Relaxed surfaces of ScTa3N6 (P21/m)

Miller indices refer to the conventional cell with roughly a = 8.3 Å, b = 3.1 Å, c = 8.6 Å, beta = 107.6°. A slab's termination, or an adsorbate's site, needn't be the most stable one. Unless it was free, the lattice is the bulk crystal's, which may come from another functional.

A (10-1) slab (24 N, 4 Sc and 12 Ta atoms), relaxed in r2SCAN with the first 16 atoms held:
40
Lattice="3.1039 0 0 0 10.0916 0 0 0 29.1392" pbc="T T F"
Ta 2.328 8.682 12.349
N 0.776 2.498 12.35
N 0.776 7.396 12.649
Ta 2.328 3.849 12.937
N 0.776 5.061 13.382
N 2.328 0.236 13.687
Ta 0.776 1.448 14.132
N 2.328 7.993 14.42
N 2.328 2.799 14.719
Ta 0.776 6.707 14.72
N 2.328 5.596 15.785
N 0.776 0.589 16.008
Ta 2.328 9.301 15.966
Sc 0.776 3.968 16.274
N 0.776 7.918 16.574
N 2.328 2.676 17.466
N 2.328 2.67 7.48
Ta 0.776 1.52 8.118
N 2.328 0.096 8.634
N 0.776 5.232 8.821
Ta 2.328 4.074 8.998
Sc 0.776 8.827 9.486
N 0.776 2.471 9.74
N 2.328 7.476 10.367
Sc 2.328 1.379 11.045
N 2.328 4.721 11.016
Ta 0.776 6.104 11.072
N 0.776 9.816 11.293
Sc 2.328 6.657 17.811
N 2.328 9.982 18.01
N 0.776 5.049 18.113
Ta 0.776 1.321 18.204
Ta 2.328 3.952 19.255
N 0.776 7.671 19.259
N 0.776 2.778 19.675
Ta 2.328 9.222 19.98
N 0.776 0.297 20.147
N 2.328 5.372 20.646
Ta 0.776 6.731 20.92
N 2.328 7.924 21.535

A (10-2) slab (36 N, 6 Sc and 18 Ta atoms), relaxed in r2SCAN with the first 20 atoms held:
60
Lattice="3.1039 0 0 0 16.4371 0 0 0 26.4293" pbc="T T F"
Ta 0.776 13.233 11.729
N 2.328 5.677 11.848
Sc 0.776 10.093 11.976
N 2.328 14.524 12.004
N 0.776 3.128 12.078
N 2.328 11.775 12.224
N 2.328 0.513 12.329
Ta 0.776 6.908 12.471
N 2.328 8.418 12.507
Ta 0.776 1.422 13.247
Ta 2.328 4.103 13.182
N 0.776 13.544 13.922
Ta 2.328 15.054 13.959
N 0.776 5.011 14.1
N 0.776 10.187 14.206
N 2.328 2.397 14.351
N 0.776 7.437 14.426
Sc 2.328 11.868 14.453
N 0.776 16.285 14.582
Ta 2.328 8.729 14.7
N 2.328 13.145 7.543
N 2.328 5.177 7.564
N 2.328 2.433 7.789
Ta 0.776 3.985 7.779
N 0.776 10.418 7.833
Sc 0.776 0.872 7.979
N 2.328 15.774 8.193
N 2.328 7.675 8.281
Ta 0.776 14.091 8.312
Ta 2.328 11.366 8.694
Ta 0.776 8.747 8.926
Ta 2.328 6.08 9.542
N 0.776 4.35 9.647
N 0.776 12.44 9.729
N 0.776 1.125 10.023
N 2.328 9.82 10.084
N 0.776 14.81 10.194
Sc 2.328 2.712 10.341
N 0.776 7.134 10.328
Ta 2.328 16.018 10.491
Ta 0.776 5.943 15.939
Sc 0.776 2.813 16.088
N 2.328 14.828 16.101
N 2.328 7.152 16.235
N 0.776 12.142 16.346
N 2.328 4.399 16.407
N 2.328 9.521 16.7
N 2.328 1.175 16.782
Ta 0.776 15.881 16.887
Ta 2.328 13.215 17.503
Ta 0.776 10.595 17.735
Ta 2.328 7.87 18.117
N 0.776 14.287 18.149
N 0.776 6.188 18.237
Sc 2.328 4.653 18.451
Ta 2.328 1.54 18.65
N 0.776 3.092 18.641
N 2.328 11.544 18.596
N 0.776 0.347 18.866
N 0.776 8.817 18.887

A (10-3) slab (48 N, 8 Sc and 24 Ta atoms), relaxed in r2SCAN with the first 32 atoms held:
80
Lattice="3.1039 0 0 0 24.1175 0 0 0 26.1903" pbc="T T F"
N 0.776 15.219 11.013
Ta 2.328 13.696 11.24
N 0.776 18.573 11.329
Ta 0.776 22.939 11.431
Ta 0.776 4.359 11.64
Sc 2.328 16.83 11.555
Ta 2.328 20.052 11.633
Sc 0.776 7.581 11.719
Ta 2.328 1.472 11.843
N 2.328 5.838 11.944
Ta 0.776 10.715 12.033
N 2.328 9.192 12.261
N 2.328 11.937 12.532
N 0.776 21.153 12.465
N 2.328 23.703 12.69
N 0.776 2.203 12.907
N 2.328 14.267 13.283
N 0.776 16.885 13.5
N 0.776 4.533 13.658
N 2.328 19.434 13.725
N 0.776 7.278 13.93
Ta 2.328 5.755 14.157
N 0.776 10.631 14.246
Ta 0.776 14.998 14.347
Sc 2.328 8.889 14.472
Ta 2.328 12.111 14.55
Ta 0.776 20.535 14.557
Sc 0.776 23.757 14.635
Ta 2.328 17.648 14.76
Ta 0.776 2.774 14.95
N 2.328 22.015 14.861
N 2.328 1.251 15.177
N 2.328 5.545 7.621
N 0.776 8.493 7.677
N 0.776 20.372 7.796
N 2.328 11.311 7.877
N 0.776 23.13 8.213
N 0.776 2.468 8.35
Ta 0.776 6.578 8.423
Ta 2.328 21.578 8.417
Sc 2.328 0.638 8.709
Ta 2.328 9.247 8.694
Ta 2.328 3.828 8.776
Ta 0.776 12.061 8.789
N 2.328 13.892 8.933
Sc 0.776 15.372 8.965
N 2.328 17.19 9.042
Ta 0.776 18.706 9.137
N 0.776 4.979 9.693
N 2.328 7.531 9.743
N 2.328 19.863 9.659
N 0.776 10.228 9.9
N 2.328 22.098 10.442
N 0.776 0.689 10.571
N 2.328 3.202 10.813
N 0.776 12.531 10.76
N 2.328 3.939 15.43
N 0.776 13.267 15.377
N 2.328 15.781 15.619
N 0.776 18.489 15.748
N 2.328 6.242 16.291
N 0.776 8.939 16.448
N 2.328 11.491 16.498
N 0.776 20.725 16.531
Ta 2.328 21.881 17.053
N 0.776 23.397 17.148
Sc 2.328 1.098 17.225
N 0.776 2.578 17.257
Ta 2.328 4.409 17.401
Ta 0.776 12.642 17.414
Ta 0.776 7.223 17.496
Sc 0.776 15.832 17.482
Ta 2.328 9.892 17.768
N 2.328 14.002 17.84
Ta 0.776 19.009 17.773
N 2.328 17.457 17.978
N 0.776 5.158 18.313
N 2.328 20.215 18.394
N 2.328 7.977 18.513
N 0.776 10.925 18.57

A (20-1) slab (36 N, 6 Sc and 18 Ta atoms), relaxed in r2SCAN with the first 22 atoms held:
60
Lattice="3.1039 0 0 0 16.8939 0 0 0 27.1302" pbc="T T F"
Sc 0.776 6.183 11.353
Sc 2.328 9.22 11.614
N 2.328 16.786 12.167
N 0.776 13.687 12.431
N 0.776 2.995 12.505
N 0.776 10.926 12.549
Ta 2.328 12.399 12.525
N 0.776 7.938 12.731
Ta 2.328 1.721 13.036
N 2.328 5.498 12.971
Ta 0.776 15.738 12.97
Ta 0.776 4.489 14.095
N 0.776 0.712 14.159
Ta 2.328 7.366 14.16
N 2.328 15.165 14.399
N 2.328 3.215 14.625
Ta 0.776 10.705 14.605
N 2.328 12.178 14.582
N 2.328 9.417 14.699
N 0.776 6.318 14.963
Sc 0.776 13.884 15.516
Sc 2.328 0.027 15.777
N 2.328 8.888 7.93
N 0.776 6.069 8.022
Sc 2.328 1.681 8.131
N 0.776 11.716 8.094
N 0.776 3.352 8.237
N 0.776 0.286 8.355
Ta 2.328 4.919 8.429
N 2.328 14.313 8.353
Ta 2.328 10.717 8.834
Ta 0.776 8.042 8.888
Ta 0.776 13.339 9.343
Ta 2.328 15.935 9.325
N 0.776 9.736 10.057
N 2.328 1.873 10.31
N 2.328 4.616 10.339
N 2.328 7.347 10.253
N 2.328 12.317 10.325
N 0.776 15.243 10.368
Ta 0.776 3.058 10.483
Ta 2.328 3.152 16.647
N 0.776 1.594 16.791
N 0.776 4.337 16.82
N 2.328 7.861 16.762
N 0.776 10.787 16.805
N 0.776 15.757 16.878
N 2.328 13.368 17.074
Ta 0.776 7.169 17.806
Ta 2.328 9.765 17.788
Ta 2.328 15.061 18.242
Ta 0.776 12.387 18.296
Ta 0.776 1.291 18.701
N 2.328 5.924 18.775
N 0.776 8.791 18.777
N 2.328 2.858 18.893
Sc 0.776 4.529 18.999
N 2.328 11.388 19.036
N 2.328 0.141 19.108
N 0.776 14.215 19.2
